Relaxed surfaces of Rh5Ru4 (R-3m)

Miller indices refer to the conventional cell with roughly a = 2.7 Å, c = 58.5 Å. A slab's termination, or an adsorbate's site, needn't be the most stable one. Unless it was free, the lattice is the bulk crystal's, which may come from another functional.

A (0001) slab (Rh5Ru4), relaxed in RPBE with the first 4 atoms held:
9
Lattice="2.7298 0 0 -1.3649 2.3641 0 0 0 31.91" pbc="T T F"
Rh 0 0 6.01
Rh 1.365 0.788 8.192
Rh 0 1.576 10.39
Rh 0 0 12.651
Ru 1.365 0.788 14.838
Ru 0 0 16.978
Ru 1.365 0.788 19.141
Ru 0 0 21.271
Rh 1.365 0.788 23.431

A (0001) slab with H added as an adsorbate (HRh35Ru28), relaxed in RPBE with the first 35 atoms held:
64
Lattice="-1.3649 7.0922 0 -6.8245 2.3641 0 0 0 31.91" pbc="T T F"
Rh -1.365 0.788 5.99
Rh -5.46 3.152 5.99
Rh -2.73 3.152 5.99
Rh -6.825 5.516 5.99
Rh -4.095 5.516 5.99
Rh -1.365 5.516 5.99
Rh -5.46 7.88 5.99
Ru 0 0 8.15
Ru -4.095 2.364 8.15
Ru -1.365 2.364 8.15
Ru -5.46 4.728 8.15
Ru -2.73 4.728 8.15
Ru -6.825 7.092 8.15
Ru -4.095 7.092 8.15
Ru -1.365 0.788 10.28
Ru -5.46 3.152 10.28
Ru -2.73 3.152 10.28
Ru -6.825 5.516 10.28
Ru -4.095 5.516 10.28
Ru -1.365 5.516 10.28
Ru -5.46 7.88 10.28
Ru 0 0 12.439
Ru -4.095 2.364 12.439
Ru -1.365 2.364 12.439
Ru -5.46 4.728 12.439
Ru -2.73 4.728 12.439
Ru -6.825 7.092 12.439
Ru -4.095 7.092 12.439
Ru -1.365 0.788 14.571
Ru -5.46 3.152 14.571
Ru -2.73 3.152 14.571
Ru -6.825 5.516 14.571
Ru -4.095 5.516 14.571
Ru -1.365 5.516 14.571
Ru -5.46 7.88 14.571
Rh -6.823 2.363 16.759
Rh -4.095 2.364 16.762
Rh -1.365 2.364 16.761
Rh -5.46 4.728 16.761
Rh -2.731 4.727 16.759
Rh -6.824 7.092 16.761
Rh -4.095 7.094 16.759
Rh -2.73 1.573 19.024
Rh -6.824 3.94 19.028
Rh -4.092 3.942 19.024
Rh -1.365 3.939 19.028
Rh -5.46 6.305 19.028
Rh -2.73 6.304 19.028
Rh -6.827 8.67 19.024
Rh -1.365 0.787 21.226
Rh -5.46 3.151 21.219
Rh -2.731 3.153 21.219
Rh -6.825 5.516 21.221
Rh -4.094 5.517 21.226
Rh -1.366 5.516 21.226
Rh -5.458 7.881 21.219
Rh -6.803 2.376 23.427
Rh -4.095 2.364 23.4
Rh -1.363 2.379 23.402
Rh -5.473 4.722 23.402
Rh -2.731 4.703 23.427
Rh -6.813 7.084 23.402
Rh -4.116 7.105 23.427
H -2.73 6.304 24.373

A (0001) slab with H added as an adsorbate (HRh35Ru28), relaxed in RPBE with the first 28 atoms held:
64
Lattice="-1.3649 7.0922 0 -6.8245 2.3641 0 0 0 31.91" pbc="T T F"
Rh 0 0 6.01
Rh -4.095 2.364 6.01
Rh -1.365 2.364 6.01
Rh -5.46 4.728 6.01
Rh -2.73 4.728 6.01
Rh -6.825 7.092 6.01
Rh -4.095 7.092 6.01
Rh -1.365 0.788 8.192
Rh -5.46 3.152 8.192
Rh -2.73 3.152 8.192
Rh -6.825 5.516 8.192
Rh -4.095 5.516 8.192
Rh -1.365 5.516 8.192
Rh -5.46 7.88 8.192
Rh -2.73 1.576 10.39
Rh -6.825 3.94 10.39
Rh -4.095 3.94 10.39
Rh -1.365 3.94 10.39
Rh -5.46 6.304 10.39
Rh -2.73 6.304 10.39
Rh -6.825 8.668 10.39
Rh 0 0 12.651
Rh -4.095 2.364 12.651
Rh -1.365 2.364 12.651
Rh -5.46 4.728 12.651
Rh -2.73 4.728 12.651
Rh -6.825 7.092 12.651
Rh -4.095 7.092 12.651
Ru -1.366 0.788 14.841
Ru -5.459 3.151 14.841
Ru -2.73 3.153 14.843
Ru -6.824 5.517 14.841
Ru -4.094 5.516 14.843
Ru -1.365 5.515 14.843
Ru -5.46 7.88 14.841
Ru 0 0.001 16.983
Ru -4.095 2.364 16.983
Ru -1.364 2.364 16.983
Ru -5.46 4.728 16.983
Ru -2.73 4.728 16.983
Ru -6.825 7.092 16.983
Ru -4.094 7.092 16.983
Ru -1.367 0.788 19.146
Ru -5.459 3.151 19.146
Ru -2.729 3.153 19.146
Ru -6.824 5.518 19.146
Ru -4.095 5.515 19.146
Ru -1.366 5.517 19.146
Ru -5.46 7.88 19.138
Ru -4.09 2.361 21.28
Ru -1.367 2.366 21.278
Ru -5.457 4.729 21.278
Ru -2.73 4.728 21.282
Ru -6.824 7.098 21.28
Ru -4.1 7.09 21.28
Ru -1.366 7.09 21.278
Rh -2.741 3.159 23.431
Rh -4.083 5.522 23.431
Rh -1.365 5.503 23.431
Rh -5.46 7.88 23.428
Rh -1.379 0.78 23.452
Rh -5.446 3.144 23.452
Rh -6.824 5.532 23.452
H -6.825 3.94 24.432

A (0001) slab with H added as an adsorbate (HRh35Ru28), relaxed in RPBE with the first 35 atoms held:
64
Lattice="-1.3649 7.0922 0 -6.8245 2.3641 0 0 0 31.91" pbc="T T F"
Rh -1.365 0.788 5.99
Rh -5.46 3.152 5.99
Rh -2.73 3.152 5.99
Rh -6.825 5.516 5.99
Rh -4.095 5.516 5.99
Rh -1.365 5.516 5.99
Rh -5.46 7.88 5.99
Ru 0 0 8.15
Ru -4.095 2.364 8.15
Ru -1.365 2.364 8.15
Ru -5.46 4.728 8.15
Ru -2.73 4.728 8.15
Ru -6.825 7.092 8.15
Ru -4.095 7.092 8.15
Ru -1.365 0.788 10.28
Ru -5.46 3.152 10.28
Ru -2.73 3.152 10.28
Ru -6.825 5.516 10.28
Ru -4.095 5.516 10.28
Ru -1.365 5.516 10.28
Ru -5.46 7.88 10.28
Ru 0 0 12.439
Ru -4.095 2.364 12.439
Ru -1.365 2.364 12.439
Ru -5.46 4.728 12.439
Ru -2.73 4.728 12.439
Ru -6.825 7.092 12.439
Ru -4.095 7.092 12.439
Ru -1.365 0.788 14.571
Ru -5.46 3.152 14.571
Ru -2.73 3.152 14.571
Ru -6.825 5.516 14.571
Ru -4.095 5.516 14.571
Ru -1.365 5.516 14.571
Ru -5.46 7.88 14.571
Rh 0 0 16.758
Rh -4.092 2.362 16.761
Rh -1.364 2.368 16.761
Rh -5.459 4.729 16.756
Rh -2.734 4.727 16.761
Rh -6.824 7.092 16.756
Rh -4.095 7.092 16.756
Rh -2.738 1.579 19.019
Rh -6.822 3.939 19.032
Rh -4.088 3.945 19.019
Rh -1.364 3.931 19.019
Rh -5.46 6.304 19.026
Rh -2.73 6.307 19.032
Rh -6.827 8.667 19.032
Rh -1.362 0.791 21.225
Rh -5.459 3.148 21.225
Rh -2.73 3.152 21.234
Rh -6.825 5.517 21.223
Rh -4.095 5.516 21.223
Rh -1.369 5.517 21.225
Rh -5.459 7.88 21.223
Rh -4.095 2.364 23.404
Rh -1.365 2.364 23.404
Rh -5.458 4.729 23.401
Rh -2.73 4.728 23.404
Rh -6.825 7.09 23.401
Rh -4.096 7.094 23.401
Rh 0 0 23.471
H 0 0 25.048
